Relaxed structures from a DFT study of these cases:
- HfCl4 adsorbed on Ru(0001), with a full layer of H in fcc hollows
- the reaction HfCl4 → HfCl3* + Cl* on Ru(0001), with a full layer of H in fcc hollows

They can include metastable forms and reference structures, such as a clean host or a free molecule. Learned potentials proposed many of the starting structures, and made any amorphous part.

A slab (Cl4H16HfRu64), relaxed in r2SCAN+rVV10 with the first 32 atoms held:
85
Lattice="10.788 0 0 -5.394 9.3427 0 0 0 25" pbc="T T F"
Ru 0 1.557 6
Ru 2.697 1.557 6
Ru 5.394 1.557 6
Ru 8.091 1.557 6
Ru -1.348 3.893 6
Ru 1.348 3.893 6
Ru 4.045 3.893 6
Ru 6.743 3.893 6
Ru -2.697 6.228 6
Ru 0 6.228 6
Ru 2.697 6.228 6
Ru 5.394 6.228 6
Ru -4.045 8.564 6
Ru -1.348 8.564 6
Ru 1.348 8.564 6
Ru 4.045 8.564 6
Ru 1.348 0.779 8.126
Ru 4.045 0.779 8.126
Ru 6.743 0.779 8.126
Ru 9.44 0.779 8.126
Ru 0 3.114 8.126
Ru 2.697 3.114 8.126
Ru 5.394 3.114 8.126
Ru 8.091 3.114 8.126
Ru -1.348 5.45 8.126
Ru 1.348 5.45 8.126
Ru 4.045 5.45 8.126
Ru 6.743 5.45 8.126
Ru -2.697 7.786 8.126
Ru 0 7.786 8.126
Ru 2.697 7.786 8.126
Ru 5.394 7.786 8.126
Ru -0.002 1.559 10.235
Ru 2.693 1.558 10.235
Ru 5.392 1.558 10.234
Ru 8.087 1.559 10.236
Ru -1.352 3.893 10.235
Ru 1.345 3.896 10.236
Ru 4.042 3.893 10.235
Ru 6.74 3.896 10.235
Ru -2.699 6.23 10.234
Ru -0.003 6.23 10.235
Ru 2.695 6.231 10.236
Ru 5.39 6.23 10.235
Ru -4.048 8.565 10.234
Ru -1.352 8.567 10.234
Ru 1.345 8.565 10.235
Ru 4.043 8.568 10.235
Ru 1.346 0.777 12.342
Ru 4.045 0.779 12.342
Ru 6.741 0.778 12.344
Ru 9.438 0.78 12.344
Ru -0.001 3.115 12.344
Ru 2.695 3.116 12.343
Ru 5.393 3.115 12.342
Ru 8.089 3.116 12.345
Ru 4.043 5.449 12.342
Ru -1.352 5.45 12.342
Ru 1.348 5.452 12.343
Ru 6.742 5.452 12.344
Ru -2.699 7.786 12.342
Ru -0.003 7.787 12.343
Ru 2.697 7.787 12.343
Ru 5.392 7.787 12.343
H 2.696 0.003 13.378
H 5.391 0.001 13.38
H 8.09 0 13.38
H 10.786 0.001 13.379
H -1.348 2.338 13.381
H 1.338 2.333 13.37
H 4.052 2.335 13.37
H 6.739 2.335 13.378
H -2.699 4.674 13.381
H -0.009 4.665 13.367
H 2.692 4.67 13.38
H 5.401 4.665 13.37
H -1.349 7.006 13.378
H 1.349 7.018 13.372
H 4.042 7.017 13.37
H 6.738 7.008 13.378
Cl 2.626 2.445 16.215
Cl 0.657 5.672 16.232
Cl 4.443 5.786 16.218
Hf 2.586 4.631 16.942
Cl 2.604 4.627 19.239

A slab (Cl4H16HfRu64), relaxed in r2SCAN+rVV10 with the first 32 atoms held:
85
Lattice="10.788 0 0 -5.394 9.3427 0 0 0 25" pbc="T T F"
Ru 0 1.557 6
Ru 2.697 1.557 6
Ru 5.394 1.557 6
Ru 8.091 1.557 6
Ru -1.348 3.893 6
Ru 1.348 3.893 6
Ru 4.045 3.893 6
Ru 6.743 3.893 6
Ru -2.697 6.228 6
Ru 0 6.228 6
Ru 2.697 6.228 6
Ru 5.394 6.228 6
Ru -4.045 8.564 6
Ru -1.348 8.564 6
Ru 1.348 8.564 6
Ru 4.045 8.564 6
Ru 1.348 0.779 8.126
Ru 4.045 0.779 8.126
Ru 6.743 0.779 8.126
Ru 9.44 0.779 8.126
Ru 0 3.114 8.126
Ru 2.697 3.114 8.126
Ru 5.394 3.114 8.126
Ru 8.091 3.114 8.126
Ru -1.348 5.45 8.126
Ru 1.348 5.45 8.126
Ru 4.045 5.45 8.126
Ru 6.743 5.45 8.126
Ru -2.697 7.786 8.126
Ru 0 7.786 8.126
Ru 2.697 7.786 8.126
Ru 5.394 7.786 8.126
Ru -0.003 1.559 10.234
Ru 2.693 1.559 10.236
Ru 5.39 1.559 10.234
Ru 8.087 1.559 10.236
Ru -1.353 3.894 10.235
Ru 1.345 3.896 10.236
Ru 4.043 3.894 10.234
Ru 6.74 3.895 10.234
Ru -2.7 6.23 10.235
Ru -0.004 6.231 10.236
Ru 2.694 6.23 10.234
Ru 5.39 6.23 10.235
Ru -4.049 8.566 10.235
Ru -1.351 8.567 10.234
Ru 1.345 8.566 10.235
Ru 4.043 8.566 10.235
Ru 1.346 0.778 12.342
Ru 4.043 0.78 12.345
Ru 6.738 0.78 12.342
Ru 9.439 0.782 12.343
Ru -0.004 3.117 12.341
Ru 2.696 3.117 12.342
Ru 5.392 3.116 12.343
Ru 8.088 3.116 12.345
Ru -1.351 5.45 12.344
Ru 1.347 5.452 12.345
Ru 4.043 5.451 12.344
Ru 6.741 5.45 12.343
Ru -2.698 7.788 12.341
Ru -0.003 7.787 12.344
Ru 2.695 7.785 12.342
Ru 5.39 7.788 12.344
H 2.695 0.002 13.38
H 5.391 0.002 13.38
H 8.083 0.001 13.359
H 10.784 0.002 13.381
H 1.348 2.344 13.36
H 4.041 2.336 13.379
H 6.742 2.336 13.38
H 9.436 2.337 13.381
H -0.002 4.672 13.379
H 2.695 4.671 13.381
H 5.391 4.675 13.379
H 8.088 4.673 13.38
H -4.042 7.004 13.36
H -1.352 7.007 13.379
H 1.345 7.011 13.379
H 4.043 7.006 13.38
Cl 6.257 7.333 16.24
Cl 8.511 0.103 16.265
Cl 1.123 1.772 16.253
Hf 5.303 9.296 16.977
Cl 5.314 9.288 19.275

A slab (Cl4H16HfRu64), relaxed in r2SCAN+rVV10 with the first 32 atoms held:
85
Lattice="10.788 0 0 -5.394 9.3427 0 0 0 25" pbc="T T F"
Ru 0 1.557 6
Ru 2.697 1.557 6
Ru 5.394 1.557 6
Ru 8.091 1.557 6
Ru -1.348 3.893 6
Ru 1.348 3.893 6
Ru 4.045 3.893 6
Ru 6.743 3.893 6
Ru -2.697 6.228 6
Ru 0 6.228 6
Ru 2.697 6.228 6
Ru 5.394 6.228 6
Ru -4.045 8.564 6
Ru -1.348 8.564 6
Ru 1.348 8.564 6
Ru 4.045 8.564 6
Ru 1.348 0.779 8.126
Ru 4.045 0.779 8.126
Ru 6.743 0.779 8.126
Ru 9.44 0.779 8.126
Ru 0 3.114 8.126
Ru 2.697 3.114 8.126
Ru 5.394 3.114 8.126
Ru 8.091 3.114 8.126
Ru -1.348 5.45 8.126
Ru 1.348 5.45 8.126
Ru 4.045 5.45 8.126
Ru 6.743 5.45 8.126
Ru -2.697 7.786 8.126
Ru 0 7.786 8.126
Ru 2.697 7.786 8.126
Ru 5.394 7.786 8.126
Ru -0.003 1.559 10.234
Ru 2.693 1.559 10.237
Ru 5.39 1.559 10.232
Ru 8.087 1.56 10.235
Ru -1.352 3.895 10.236
Ru 1.345 3.895 10.236
Ru 4.042 3.894 10.235
Ru 6.739 3.895 10.237
Ru -2.701 6.23 10.235
Ru -0.004 6.231 10.236
Ru 2.693 6.231 10.235
Ru 5.391 6.23 10.233
Ru -4.048 8.567 10.233
Ru -1.351 8.566 10.235
Ru 1.345 8.566 10.237
Ru 4.042 8.566 10.234
Ru 1.347 0.781 12.341
Ru 4.044 0.78 12.343
Ru 6.74 0.781 12.343
Ru 9.437 0.781 12.342
Ru -0.002 3.115 12.345
Ru 2.695 3.116 12.345
Ru 5.391 3.115 12.344
Ru 8.089 3.116 12.345
Ru -1.352 5.452 12.345
Ru 1.347 5.452 12.345
Ru 4.043 5.45 12.341
Ru 6.742 5.451 12.341
Ru -2.699 7.787 12.343
Ru -0.001 7.787 12.346
Ru 2.694 7.786 12.342
Ru 5.391 7.787 12.344
H 5.395 0.002 13.38
H 8.087 0.014 13.367
H 1.346 2.341 13.379
H 4.043 2.337 13.38
H 6.739 2.338 13.38
H 9.439 2.333 13.381
H -0.001 4.673 13.378
H 2.694 4.676 13.381
H 5.388 4.665 13.369
H 8.089 4.672 13.38
H -4.051 7.023 13.374
H -1.353 7.009 13.38
H 1.342 7.005 13.379
H 4.061 7.006 13.374
H -2.691 9.342 13.373
H 5.376 9.331 13.368
Cl 1.113 0.225 16.213
Cl 5.928 5.823 16.222
Cl 2.968 8.189 16.205
Hf 5.131 7.865 16.933
Cl 5.123 7.875 19.23

A slab (Cl4H16HfRu64), relaxed in r2SCAN+rVV10 with the first 32 atoms held:
85
Lattice="10.788 0 0 -5.394 9.3427 0 0 0 25" pbc="T T F"
Ru 0 1.557 6
Ru 2.697 1.557 6
Ru 5.394 1.557 6
Ru 8.091 1.557 6
Ru -1.348 3.893 6
Ru 1.348 3.893 6
Ru 4.045 3.893 6
Ru 6.743 3.893 6
Ru -2.697 6.228 6
Ru 0 6.228 6
Ru 2.697 6.228 6
Ru 5.394 6.228 6
Ru -4.045 8.564 6
Ru -1.348 8.564 6
Ru 1.348 8.564 6
Ru 4.045 8.564 6
Ru 1.348 0.779 8.126
Ru 4.045 0.779 8.126
Ru 6.743 0.779 8.126
Ru 9.44 0.779 8.126
Ru 0 3.114 8.126
Ru 2.697 3.114 8.126
Ru 5.394 3.114 8.126
Ru 8.091 3.114 8.126
Ru -1.348 5.45 8.126
Ru 1.348 5.45 8.126
Ru 4.045 5.45 8.126
Ru 6.743 5.45 8.126
Ru -2.697 7.786 8.126
Ru 0 7.786 8.126
Ru 2.697 7.786 8.126
Ru 5.394 7.786 8.126
Ru -0.004 1.559 10.234
Ru 2.694 1.559 10.233
Ru 5.391 1.559 10.234
Ru 8.088 1.559 10.238
Ru -1.353 3.896 10.235
Ru 1.345 3.895 10.234
Ru 4.042 3.895 10.237
Ru 6.739 3.894 10.232
Ru -2.7 6.231 10.237
Ru -0.003 6.23 10.236
Ru 2.694 6.231 10.236
Ru 5.39 6.23 10.235
Ru -4.049 8.566 10.233
Ru -1.352 8.566 10.235
Ru 1.345 8.566 10.236
Ru 4.042 8.566 10.235
Ru 1.346 0.78 12.343
Ru 4.044 0.78 12.343
Ru 6.74 0.78 12.345
Ru 9.436 0.779 12.342
Ru -0.003 3.117 12.343
Ru 2.695 3.117 12.341
Ru 5.392 3.115 12.343
Ru 8.088 3.116 12.344
Ru 6.74 5.45 12.344
Ru -1.351 5.451 12.345
Ru 1.346 5.45 12.344
Ru 4.043 5.451 12.345
Ru -2.698 7.786 12.341
Ru -0.003 7.787 12.345
Ru 2.696 7.788 12.345
Ru 5.391 7.786 12.343
H 2.69 0.02 13.373
H 5.389 0.002 13.381
H 8.082 -0.001 13.378
H -1.353 2.35 13.371
H 1.331 2.323 13.368
H 4.051 2.334 13.373
H 6.742 2.337 13.38
H 0 4.67 13.381
H 2.694 4.677 13.379
H 5.39 4.671 13.378
H 8.087 4.675 13.381
H -1.348 7.006 13.379
H 1.346 7.008 13.378
H 4.045 7.012 13.382
H 6.733 7 13.37
H -5.374 9.339 13.371
Cl 9.822 0.902 16.189
Cl 2.473 2.51 16.219
Cl -3.245 8.081 16.213
Hf 1.21 0.717 16.926
Cl 1.195 0.714 19.224

A slab (Cl4H16HfRu64), relaxed in r2SCAN+rVV10 with the first 32 atoms held:
85
Lattice="10.788 0 0 -5.394 9.3427 0 0 0 25" pbc="T T F"
Ru 0 1.557 6
Ru 2.697 1.557 6
Ru 5.394 1.557 6
Ru 8.091 1.557 6
Ru -1.348 3.893 6
Ru 1.348 3.893 6
Ru 4.045 3.893 6
Ru 6.743 3.893 6
Ru -2.697 6.228 6
Ru 0 6.228 6
Ru 2.697 6.228 6
Ru 5.394 6.228 6
Ru -4.045 8.564 6
Ru -1.348 8.564 6
Ru 1.348 8.564 6
Ru 4.045 8.564 6
Ru 1.348 0.779 8.126
Ru 4.045 0.779 8.126
Ru 6.743 0.779 8.126
Ru 9.44 0.779 8.126
Ru 0 3.114 8.126
Ru 2.697 3.114 8.126
Ru 5.394 3.114 8.126
Ru 8.091 3.114 8.126
Ru -1.348 5.45 8.126
Ru 1.348 5.45 8.126
Ru 4.045 5.45 8.126
Ru 6.743 5.45 8.126
Ru -2.697 7.786 8.126
Ru 0 7.786 8.126
Ru 2.697 7.786 8.126
Ru 5.394 7.786 8.126
Ru -0.002 1.556 10.232
Ru 2.694 1.558 10.232
Ru 5.392 1.556 10.228
Ru 8.086 1.556 10.245
Ru -1.354 3.897 10.212
Ru 1.347 3.895 10.231
Ru 4.046 3.89 10.237
Ru 6.737 3.895 10.243
Ru -0.003 6.235 10.246
Ru 2.696 6.23 10.229
Ru 5.391 6.232 10.239
Ru -4.041 8.565 10.247
Ru -1.351 8.566 10.238
Ru 1.339 8.569 10.22
Ru 4.044 8.564 10.227
Ru -2.701 6.234 10.254
Ru 1.318 0.789 12.335
Ru 6.758 0.773 12.335
Ru 9.441 0.776 12.34
Ru -0.008 3.119 12.334
Ru 2.678 3.136 12.334
Ru 5.405 3.127 12.344
Ru 8.094 3.123 12.338
Ru -1.349 5.437 12.339
Ru 1.351 5.449 12.34
Ru 4.042 5.449 12.342
Ru 6.732 5.445 12.347
Ru 0.019 7.775 12.337
Ru 2.694 7.788 12.337
Ru 5.385 7.788 12.341
Ru 4.041 0.785 12.428
Ru -2.701 7.774 12.388
H 6.838 2.302 13.346
H -1.222 6.912 13.337
H 5.326 0.037 13.429
H 8.089 -0.001 13.381
H 2.714 0.212 13.386
H -1.348 2.342 13.372
H 3.95 2.259 13.374
H 1.314 2.358 13.367
H -0.002 4.661 13.376
H 2.709 4.665 13.389
H 5.388 4.728 13.373
H 8.077 4.687 13.391
H 6.641 6.95 13.352
H 1.354 7.009 13.382
H 4.031 7.012 13.374
H -5.374 9.333 13.394
Cl -2.586 7.884 15.231
Hf 4.071 0.701 15.346
Cl 5.317 2.762 15.522
Cl 2.262 1.623 16.473
Cl 0.316 8.909 16.542

A slab (Cl4H16HfRu64), relaxed in r2SCAN+rVV10 with the first 32 atoms held:
85
Lattice="10.788 0 0 -5.394 9.3427 0 0 0 25" pbc="T T F"
Ru 0 1.557 6
Ru 2.697 1.557 6
Ru 5.394 1.557 6
Ru 8.091 1.557 6
Ru -1.348 3.893 6
Ru 1.348 3.893 6
Ru 4.045 3.893 6
Ru 6.743 3.893 6
Ru -2.697 6.228 6
Ru 0 6.228 6
Ru 2.697 6.228 6
Ru 5.394 6.228 6
Ru -4.045 8.564 6
Ru -1.348 8.564 6
Ru 1.348 8.564 6
Ru 4.045 8.564 6
Ru 1.348 0.779 8.126
Ru 4.045 0.779 8.126
Ru 6.743 0.779 8.126
Ru 9.44 0.779 8.126
Ru 0 3.114 8.126
Ru 2.697 3.114 8.126
Ru 5.394 3.114 8.126
Ru 8.091 3.114 8.126
Ru -1.348 5.45 8.126
Ru 1.348 5.45 8.126
Ru 4.045 5.45 8.126
Ru 6.743 5.45 8.126
Ru -2.697 7.786 8.126
Ru 0 7.786 8.126
Ru 2.697 7.786 8.126
Ru 5.394 7.786 8.126
Ru -0.003 1.559 10.237
Ru 2.693 1.559 10.235
Ru 5.391 1.56 10.235
Ru 8.088 1.56 10.231
Ru -1.351 3.894 10.235
Ru 1.345 3.895 10.236
Ru 4.042 3.895 10.236
Ru 6.739 3.895 10.237
Ru -2.7 6.23 10.233
Ru -0.004 6.231 10.235
Ru 2.694 6.23 10.236
Ru 5.391 6.23 10.234
Ru -4.049 8.567 10.234
Ru -1.352 8.566 10.233
Ru 1.345 8.566 10.237
Ru 4.041 8.566 10.235
Ru 1.347 0.782 12.342
Ru 4.043 0.782 12.341
Ru 6.742 0.782 12.343
Ru 9.436 0.78 12.344
Ru -0.002 3.117 12.345
Ru 2.695 3.114 12.345
Ru 5.392 3.116 12.346
Ru 8.089 3.114 12.344
Ru -1.35 5.452 12.343
Ru 1.345 5.452 12.344
Ru 4.045 5.452 12.344
Ru 6.739 5.45 12.341
Ru -2.699 7.788 12.344
Ru -0.001 7.785 12.341
Ru 2.695 7.787 12.345
Ru 5.39 7.786 12.342
H 5.4 0.011 13.364
H 8.089 0.003 13.381
H 1.346 2.345 13.378
H 4.04 2.336 13.382
H 6.74 2.336 13.381
H 9.439 2.334 13.381
H -2.694 4.667 13.372
H -0.006 4.675 13.381
H 2.695 4.672 13.377
H 5.39 4.672 13.38
H -4.045 7.026 13.369
H -1.365 7.005 13.376
H 1.348 7.009 13.38
H 4.047 7.009 13.381
H -2.688 9.327 13.375
H 5.376 9.34 13.367
Cl 1.169 0.37 16.181
Cl 7.32 5.994 16.237
Cl -0.633 8.511 16.199
Hf -2.776 8.082 16.925
Cl -2.776 8.115 19.223

A slab (H16Ru64), relaxed in r2SCAN+rVV10 with the first 32 atoms held:
80
Lattice="10.788 0 0 -5.394 9.3427 0 0 0 25" pbc="T T F"
Ru 0 1.557 6
Ru 2.697 1.557 6
Ru 5.394 1.557 6
Ru 8.091 1.557 6
Ru -1.348 3.893 6
Ru 1.349 3.893 6
Ru 4.046 3.893 6
Ru 6.743 3.893 6
Ru -2.697 6.229 6
Ru 0 6.229 6
Ru 2.697 6.229 6
Ru 5.394 6.229 6
Ru -4.045 8.564 6
Ru -1.348 8.564 6
Ru 1.349 8.564 6
Ru 4.046 8.564 6
Ru 1.349 0.779 8.126
Ru 4.045 0.779 8.126
Ru 6.743 0.779 8.126
Ru 9.44 0.779 8.126
Ru 0 3.114 8.126
Ru 2.697 3.114 8.126
Ru 5.394 3.114 8.126
Ru 8.091 3.114 8.126
Ru -1.348 5.45 8.126
Ru 1.349 5.45 8.126
Ru 4.046 5.45 8.126
Ru 6.743 5.45 8.126
Ru -2.697 7.786 8.126
Ru 0 7.786 8.126
Ru 2.697 7.786 8.126
Ru 5.394 7.786 8.126
Ru -0.004 1.559 10.235
Ru 2.694 1.559 10.235
Ru 5.391 1.559 10.235
Ru 8.088 1.559 10.235
Ru -1.351 3.895 10.235
Ru 1.345 3.894 10.235
Ru 4.042 3.895 10.235
Ru 6.739 3.895 10.235
Ru -2.701 6.231 10.235
Ru -0.003 6.231 10.235
Ru 2.694 6.23 10.235
Ru 5.391 6.231 10.235
Ru -4.049 8.566 10.235
Ru -1.352 8.566 10.235
Ru 1.345 8.566 10.235
Ru 4.042 8.566 10.235
Ru 1.346 0.78 12.342
Ru 4.043 0.78 12.344
Ru 6.74 0.78 12.343
Ru 9.437 0.78 12.343
Ru -0.002 3.116 12.344
Ru 2.695 3.116 12.344
Ru 5.392 3.116 12.343
Ru 8.089 3.116 12.343
Ru -1.351 5.451 12.342
Ru 1.346 5.451 12.343
Ru 4.043 5.451 12.343
Ru 6.74 5.451 12.343
Ru -2.699 7.787 12.344
Ru -0.002 7.787 12.343
Ru 2.695 7.787 12.343
Ru 5.392 7.787 12.344
H 2.695 0.002 13.378
H 5.392 0.002 13.378
H 8.088 0.002 13.378
H 10.785 0 13.378
H -1.35 2.338 13.378
H 1.345 2.337 13.378
H 4.043 2.336 13.378
H 6.741 2.336 13.378
H -0.002 4.672 13.377
H 2.696 4.674 13.378
H 5.391 4.673 13.378
H 8.088 4.673 13.377
H -1.35 7.008 13.378
H 1.346 7.008 13.378
H 4.043 7.008 13.378
H 6.74 7.008 13.378

A slab (Cl4H16HfRu64), relaxed in r2SCAN+rVV10 with the first 32 atoms held:
85
Lattice="10.788 0 0 -5.394 9.3427 0 0 0 25" pbc="T T F"
Ru 0 1.557 6
Ru 2.697 1.557 6
Ru 5.394 1.557 6
Ru 8.091 1.557 6
Ru -1.348 3.893 6
Ru 1.348 3.893 6
Ru 4.045 3.893 6
Ru 6.743 3.893 6
Ru -2.697 6.228 6
Ru 0 6.228 6
Ru 2.697 6.228 6
Ru 5.394 6.228 6
Ru -4.045 8.564 6
Ru -1.348 8.564 6
Ru 1.348 8.564 6
Ru 4.045 8.564 6
Ru 1.348 0.779 8.126
Ru 4.045 0.779 8.126
Ru 6.743 0.779 8.126
Ru 9.44 0.779 8.126
Ru 0 3.114 8.126
Ru 2.697 3.114 8.126
Ru 5.394 3.114 8.126
Ru 8.091 3.114 8.126
Ru -1.348 5.45 8.126
Ru 1.348 5.45 8.126
Ru 4.045 5.45 8.126
Ru 6.743 5.45 8.126
Ru -2.697 7.786 8.126
Ru 0 7.786 8.126
Ru 2.697 7.786 8.126
Ru 5.394 7.786 8.126
Ru 2.695 1.56 10.236
Ru 8.084 1.556 10.227
Ru -1.351 3.897 10.218
Ru 1.345 3.896 10.229
Ru 4.044 3.887 10.238
Ru 6.736 3.896 10.218
Ru -0.004 6.23 10.224
Ru 2.69 6.232 10.234
Ru 5.396 6.229 10.234
Ru -4.048 8.565 10.242
Ru -1.354 8.568 10.231
Ru 1.345 8.572 10.229
Ru 4.041 8.566 10.236
Ru 5.39 1.55 10.256
Ru 0.002 1.556 10.253
Ru -2.694 6.236 10.255
Ru 6.764 0.795 12.341
Ru 9.42 0.752 12.329
Ru 2.694 3.144 12.334
Ru 5.388 3.126 12.34
Ru 8.079 3.105 12.349
Ru 1.374 5.444 12.321
Ru 4.046 5.449 12.339
Ru 6.708 5.455 12.331
Ru 2.711 7.79 12.334
Ru 5.361 7.775 12.338
Ru 1.365 0.768 12.354
Ru 4.018 0.784 12.355
Ru 0.005 3.126 12.356
Ru -1.355 5.429 12.351
Ru -2.717 7.809 12.355
Ru 0.005 7.783 12.447
H 5.444 0.003 13.34
H 6.754 2.342 13.383
H -1.356 2.355 13.376
H 1.301 2.394 13.363
H 4.055 2.391 13.355
H -2.672 4.686 13.384
H -0.024 4.659 13.402
H 2.705 4.678 13.388
H 5.383 4.673 13.388
H -1.32 6.937 13.355
H 1.343 7.015 13.361
H 4.038 7.005 13.384
H 6.695 6.976 13.353
H 2.687 9.334 13.399
H 5.342 9.333 13.351
H -0.061 7.791 14.04
Cl 2.693 -0.001 14.299
Hf -1.336 3.896 15.029
Cl -0.332 2.063 16.042
Cl 7.357 3.921 16.028
Cl -0.273 5.673 16.081
